Relaxed structures from a DFT study of the aqueous equilibrium [Cu(H2PO4)(H2O)4]⁺ ⇌ [Cu(HPO4)(H2O)4] + H⁺; ligand, in any protonation state: phosphate

They can include metastable forms and fragments. Learned potentials proposed many of the starting structures.

A dissolved species (1 Cu, 12 H, 9 O and 1 P atoms, charge +1, doublet), relaxed in B3LYP-D4 in a continuum of water:
23
pbc="F F F"
Cu 0.278 -0.783 0.026
O 0.568 1.161 -0.004
P -0.451 2.206 0.413
O -1.433 2.315 -0.855
O 0.262 3.623 0.54
O -1.196 1.953 1.68
O -0.758 -0.695 1.781
O -1.649 -0.565 -1.342
O 1.318 -1.002 -1.742
O -0.028 -2.784 0.03
O 2.289 -1.088 1.171
H 2.034 -0.348 -1.814
H 0.524 -3.248 -0.623
H -1.57 -1.227 1.761
H 2.898 -1.708 0.741
H -1.844 0.39 -1.362
H 0.741 -0.833 -2.506
H -2.434 -0.97 -0.943
H -2.205 2.895 -0.726
H 2.783 -0.255 1.222
H 0.171 -3.204 0.884
H -1.047 0.249 1.918
H 0.749 3.917 -0.249

A dissolved species (1 Cu, 10 H, 8 O and 1 P atoms, charge +1, doublet), relaxed in B3LYP-D4 in a continuum of water:
20
pbc="F F F"
Cu -0.29 -0.832 -0.616
O 1.332 0.217 -0.351
P 1.353 1.706 -0.043
O 0.498 2.575 -0.904
O 2.848 2.238 -0.131
O 0.933 1.782 1.504
O -1.125 0.61 -1.745
O -1.754 -2.081 -1.188
O -1.256 -0.203 1.345
O 0.743 -2.447 0.026
H -2.604 -1.647 -1.377
H 0.227 -3.116 0.509
H -0.663 1.472 -1.548
H -1.334 -0.924 1.989
H -2.068 0.753 -1.557
H 0.808 2.683 1.852
H 1.476 -2.2 0.615
H -0.66 0.448 1.76
H -1.958 -2.79 -0.554
H 3.493 1.756 0.416

A dissolved species (1 Cu, 8 H, 7 O and 1 P atoms, charge +1, doublet), relaxed in B3LYP-D4 in a continuum of water:
17
pbc="F F F"
Cu -0.013 -0.824 0.72
O -0.475 0.849 -0.099
P -0.027 1.498 -1.401
O 0.97 0.735 -2.21
O 0.489 2.936 -0.948
O -1.291 1.759 -2.334
O -1.135 -0.279 2.272
O 0.313 -2.55 1.641
O 1.12 -1.432 -0.772
H -1.696 -0.972 2.663
H 2.012 -1.715 -0.508
H 0.379 -2.51 2.611
H -1.724 0.465 2.06
H 1.085 -3.056 1.335
H 1.221 -0.678 -1.431
H 0.788 3.508 -1.677
H -2.015 2.265 -1.923

A dissolved species (1 Cu, 12 H, 9 O and 1 P atoms, charge +1, doublet), relaxed in B3LYP-D4 in a continuum of water:
23
pbc="F F F"
Cu 0.349 -0.699 -0.004
O 0.61 1.25 -0.005
P -0.423 2.269 0.44
O -1.428 2.372 -0.811
O 0.262 3.699 0.575
O -1.144 1.986 1.716
O -0.65 -0.655 1.772
O -1.648 -0.515 -1.276
O 1.441 -0.773 -1.731
O 0.055 -2.707 -0.064
O 2.327 -1.068 1.195
H 1.415 0.086 -2.187
H -0.148 -3.047 -0.952
H -1.449 -1.207 1.753
H 2.179 -1.488 2.057
H -1.835 0.442 -1.308
H 1.119 -1.421 -2.38
H -2.41 -0.9 -0.818
H -2.209 2.933 -0.663
H 2.969 -1.642 0.749
H 0.84 -3.201 0.229
H -0.959 0.278 1.929
H 0.738 4.009 -0.215

A dissolved species (1 Cu, 10 H, 8 O and 1 P atoms, charge +1, doublet), relaxed in B3LYP-D4 in a continuum of water:
20
pbc="F F F"
Cu 0.103 -0.773 0.67
O 1.401 0.601 0.214
P 0.976 2.021 -0.169
O 2.262 2.921 -0.391
O 0.315 1.963 -1.617
O 0.098 2.694 0.837
O -1.178 -0.287 -1.238
O -0.995 -2.3 1.351
O -0.862 0.46 1.919
O 1.303 -2.121 -0.224
H 2.898 2.593 -1.05
H -0.309 1.193 -1.687
H -0.64 1.399 1.653
H -1.145 -0.983 -1.915
H -2.123 -0.135 -1.073
H -1.155 -3.009 0.704
H -1.871 -2.056 1.698
H -1.83 0.381 1.884
H 1.89 -1.706 -0.88
H 0.861 -2.855 -0.683

A dissolved species with 12 outer waters (1 Cu, 36 H, 21 O and 1 P atoms, charge +1, doublet), relaxed in B3LYP-D4 in a continuum of water:
59
pbc="F F F"
Cu 0.471 -0.155 -0.006
O 0.481 1.759 0.393
P -0.757 2.613 0.655
O -1.495 2.734 -0.755
O -0.273 4.066 1.029
O -1.689 2.085 1.705
O -0.622 -0.486 1.675
O -2.44 0.221 -1.867
O 1.125 0.303 -1.9
O 0.068 -2.013 -0.575
O 2.479 -0.437 0.903
H 0.917 1.241 -2.164
H -0.109 -2.091 -1.539
H -1.359 -1.153 1.526
H 2.713 -1.299 1.316
H -1.943 1.04 -1.687
H 0.652 -0.266 -2.552
H -2.977 0.115 -1.055
H -2.479 2.996 -0.732
H 3.161 -0.242 0.228
H 0.636 -2.777 -0.284
H -1.062 0.362 1.919
H 0.409 4.428 0.365
O 3.07 2.77 0.344
H 3.51 2.146 -0.267
H 2.182 2.369 0.474
O 3.838 0.563 -1.306
H 4.538 0.23 -1.887
H 2.989 0.396 -1.768
O -4.045 3.171 -0.649
H -4.24 2.287 -0.256
H -4.459 3.165 -1.526
O 0.528 -2.323 3.546
H 0.202 -1.565 3.018
H 0.025 -3.085 3.185
O 0.511 2.848 -2.631
H -0.357 2.893 -2.176
H 0.325 2.97 -3.575
O -3.827 0.719 0.569
H -4.394 0.26 1.205
H -3.097 1.123 1.094
O 1.393 -4.12 0.38
H 1.838 -4.758 -0.196
H 2.074 -3.777 1.012
O -0.756 -4.357 2.085
H -0.025 -4.46 1.431
H -1.004 -5.252 2.363
O 2.831 -2.808 2.233
H 2.064 -2.651 2.849
H 3.592 -3.05 2.781
O 1.53 4.767 -0.75
H 2.249 4.178 -0.411
H 1.206 4.279 -1.536
O -2.49 -2.342 1.428
H -2.799 -2.439 0.515
H -1.95 -3.15 1.608
O -0.642 -1.391 -3.091
H -1.421 -0.886 -2.745
H -0.892 -1.766 -3.948

A dissolved species (1 Cu, 9 H, 8 O and 1 P atoms, doublet), relaxed in B3LYP-D4 in a continuum of water:
19
pbc="F F F"
Cu 0.136 0.955 0.135
O 0.724 0.032 -1.453
P 1.146 -1.46 -1.507
O -0.308 -2.196 -1.249
O 2.04 -1.817 -0.325
O 1.656 -1.862 -2.859
O -0.289 2.222 1.65
O -1.535 -0.543 0.614
O -0.975 2.169 -1.068
O 1.589 0.14 1.258
H -1.852 2.405 -0.72
H -0.131 1.853 2.536
H 1.851 -0.708 0.746
H -1.259 -1.291 0.04
H -1.486 -0.885 1.519
H -0.241 -3.163 -1.187
H 1.275 -0.142 2.132
H -1.137 1.741 -1.925
H -1.205 2.55 1.662

A dissolved species (1 Cu, 7 H, 7 O and 1 P atoms, doublet), relaxed in B3LYP-D4 in a continuum of water:
16
pbc="F F F"
Cu -0.521 0.247 -0.52
O -0.419 1.176 1.247
P 1.022 1.683 0.947
O 1.161 1.332 -0.557
O 1.336 3.073 1.379
O 2.053 0.637 1.646
O -0.535 -0.206 -2.485
O 0.625 -1.645 0.22
O -2.403 -0.443 -0.311
H 0.349 -0.196 -2.888
H -2.594 -1.276 -0.775
H 1.244 -1.278 0.877
H 2.201 0.806 2.592
H -0.918 -1.071 -2.713
H -2.66 -0.591 0.615
H 0.058 -2.248 0.725

A dissolved species (1 Cu, 5 H, 6 O and 1 P atoms, doublet), relaxed in B3LYP-D4 in a continuum of water:
13
pbc="F F F"
Cu -0.507 0.174 0.095
O 0.691 -0.996 1.129
P 1.911 -0.04 0.939
O 1.228 1.101 0.12
O 2.657 0.355 2.162
O 2.983 -0.771 -0.017
O -1.49 1.567 -0.938
O -2.154 -0.924 0.31
H 2.615 -1.071 -0.866
H -2.226 1.258 -1.494
H -0.924 2.111 -1.512
H -1.989 -1.864 0.497
H -2.793 -0.901 -0.423

A dissolved species (1 Cu, 9 H, 8 O and 1 P atoms, doublet), relaxed in B3LYP-D4 in a continuum of water:
19
pbc="F F F"
Cu 0.029 0.878 0.275
O 0.611 0.001 -1.341
P 0.798 -1.548 -1.348
O 1.343 -1.9 -2.832
O -0.524 -2.27 -1.228
O 1.856 -1.938 -0.324
O -0.391 2.057 1.853
O -1.673 -0.627 0.619
O -1.049 2.171 -0.877
O 1.508 0.012 1.342
H -1.912 2.43 -0.512
H -0.224 1.644 2.716
H 1.753 -0.82 0.81
H -1.395 -1.341 -0.013
H -1.643 -1.036 1.497
H 2.24 -1.568 -3.001
H 1.222 -0.289 2.219
H -1.238 1.767 -1.741
H -1.31 2.376 1.888

A dissolved species (1 Cu, 11 H, 9 O and 1 P atoms, doublet), relaxed in B3LYP-D4 in a continuum of water:
22
pbc="F F F"
Cu -0.419 -0.483 -0.198
O 0.033 1.355 -0.598
P 0.858 2.31 0.31
O 2.396 1.709 0.282
O 0.888 3.704 -0.247
O 0.458 2.149 1.768
O -0.076 -0.965 -2.189
O -0.784 -0.097 1.772
O 1.874 -1.055 0.268
O -2.696 -0.088 -0.773
O -0.901 -2.435 0.105
H 1.971 -1.434 1.155
H -3.264 -0.22 0.002
H -0.308 0.792 1.921
H 0.684 -1.563 -2.294
H -1.363 -2.832 -0.653
H 2.245 -0.15 0.338
H -0.346 -0.74 2.352
H 2.855 1.903 -0.551
H 0.177 -0.152 -2.657
H -1.496 -2.564 0.863
H -2.785 0.856 -0.978

A dissolved species (1 Cu, 9 H, 8 O and 1 P atoms, doublet), relaxed in B3LYP-D4 in a continuum of water:
19
pbc="F F F"
Cu -0.171 -0.86 0.121
O -0.042 0.699 1.246
P 0.591 2.008 0.681
O 2.037 1.746 0.285
O -0.277 2.629 -0.39
O 0.559 3.058 1.915
O -1.051 0.33 -1.625
O -1.981 -1.275 0.978
O 1.797 -0.761 -0.341
O -0.279 -2.665 -0.758
H 0.378 -2.809 -1.46
H -0.551 0.21 -2.447
H 2.054 0.206 -0.16
H -2.156 -0.641 1.695
H 1.979 -0.926 -1.28
H -0.841 1.254 -1.324
H -1.142 -2.856 -1.164
H 1.149 2.811 2.646
H -2.052 -2.156 1.382

A dissolved species (1 Cu, 9 H, 8 O and 1 P atoms, doublet), relaxed in B3LYP-D4 in a continuum of water:
19
pbc="F F F"
Cu -0.174 0.389 -0.243
O 1.058 -1.017 -0.998
P 0.435 -2.115 -0.102
O -0.799 -1.386 0.494
O 1.534 -2.252 1.098
O 0.184 -3.456 -0.705
O 1.369 0.608 1.7
O -1.447 1.633 0.758
O 0.723 1.978 -1.154
O -1.785 0.378 -1.963
H 1.368 -2.999 1.696
H 0.88 0.831 2.507
H 1.586 -0.339 1.798
H -1.56 1.382 1.69
H -2.341 1.615 0.375
H 1.646 1.794 -1.397
H 0.757 2.771 -0.593
H -1.416 0.728 -2.79
H -2.018 -0.541 -2.171

A dissolved species (1 Cu, 9 H, 8 O and 1 P atoms, doublet), relaxed in B3LYP-D4 in a continuum of water:
19
pbc="F F F"
Cu -1.274 0.007 -0.152
O 1.809 1.567 -0.885
P 1.635 0.951 0.463
O 0.216 0.728 0.943
O 2.314 1.791 1.637
O 2.418 -0.454 0.422
O -2.847 -0.431 -1.09
O -0.747 1.287 -1.701
O 0.043 -1.824 -0.829
O -1.909 -0.93 1.587
H -1.502 -0.522 2.369
H 0.046 -1.917 -1.794
H -3.297 -1.168 -0.652
H -0.88 0.87 -2.567
H 2.412 -0.943 1.264
H -2.869 -0.881 1.734
H 0.973 -1.656 -0.594
H 3.234 2.056 1.463
H 0.226 1.47 -1.619

A dissolved species (1 Cu, 9 H, 8 O and 1 P atoms, doublet), relaxed in B3LYP-D4 in a continuum of water:
19
pbc="F F F"
Cu 0.208 0.349 0.236
O -1.636 -0.363 0.694
P -2.027 -0.426 -0.801
O -0.843 0.317 -1.477
O -1.852 -2.013 -1.141
O -3.395 0.02 -1.195
O 1.971 1.021 -0.547
O -0.333 2.582 0.728
O 0.89 -2.036 -0.14
O 1.016 0.134 2.097
H -2.188 -2.266 -2.017
H 2.689 0.368 -0.487
H 1.896 1.233 -1.493
H 0.097 2.925 1.527
H -1.281 2.618 0.93
H 0.075 -2.328 -0.592
H 1.581 -2.1 -0.817
H 1.366 -0.764 2.228
H 1.766 0.728 2.267

A dissolved species (1 Cu, 9 H, 8 O and 1 P atoms, doublet), relaxed in B3LYP-D4 in a continuum of water:
19
pbc="F F F"
Cu -0.394 -0.071 -0.206
O 0.638 -1.57 0.686
P 0.921 -0.693 1.928
O 0.017 0.543 1.664
O 2.463 -0.22 1.681
O 0.803 -1.318 3.277
O -2.506 -0.938 0.339
O -1.335 1.631 -0.832
O -0.537 -0.939 -2.047
O 1.821 0.816 -0.984
H 2.859 0.235 2.443
H -3.104 -1.033 -0.419
H -2.414 -1.837 0.691
H -1.268 2.35 -0.181
H -0.965 1.992 -1.655
H -1.324 -0.673 -2.552
H 0.221 -0.708 -2.612
H 1.787 1.782 -1.06
H 2.316 0.651 -0.16

A dissolved species with 12 outer waters (1 Cu, 33 H, 20 O and 1 P atoms, doublet), relaxed in B3LYP-D4 in a continuum of water:
55
pbc="F F F"
Cu 0.153 1.424 1.154
O 1.185 0.694 -0.318
P 1.483 -0.83 -0.408
O 2.44 -1.003 -1.681
O 0.212 -1.603 -0.736
O 2.195 -1.298 0.852
O -0.9 2.267 2.646
O -1.263 -0.463 1.298
O -0.724 2.707 -0.102
O 1.509 0.723 2.472
H -1.68 2.807 0.127
H -0.878 1.672 3.436
H 1.857 -0.114 2.057
H -0.867 -1.04 0.605
H -1.207 -0.981 2.134
H 3.319 -0.512 -1.615
H 1.067 0.494 3.324
H -0.659 2.45 -1.06
H -1.835 2.365 2.355
O -3.581 0.123 0.009
H -2.856 -0.17 0.613
H -3.152 0.007 -0.867
O -3.158 2.586 1.064
H -3.91 3.196 1.053
H -3.465 1.74 0.642
O 1.05 -3.294 2.31
H 0.567 -3.763 1.592
H 1.505 -2.563 1.818
O -0.228 -4.167 -0.023
H -0.083 -3.235 -0.335
H -1.19 -4.263 0.042
O -0.562 2.033 -2.694
H 0.184 1.532 -3.123
H -0.89 2.657 -3.359
O 1.277 0.432 -3.872
H 1.723 -0.064 -3.155
H 0.613 -0.204 -4.228
O -0.918 -1.985 3.565
H -1.602 -2.606 3.853
H -0.181 -2.532 3.167
O -0.245 0.427 4.537
H -0.546 -0.498 4.352
H -0.113 0.497 5.494
O -1.828 -0.408 -2.176
H -1.499 0.502 -2.347
H -1.104 -0.826 -1.646
O 4.625 0.461 -1.548
H 5.112 0.466 -2.386
H 4.126 1.318 -1.525
O 2.889 2.549 -1.288
H 2.218 1.902 -0.951
H 2.534 2.86 -2.134
O -0.824 -1.239 -4.629
H -0.613 -2.184 -4.595
H -1.281 -1.048 -3.774
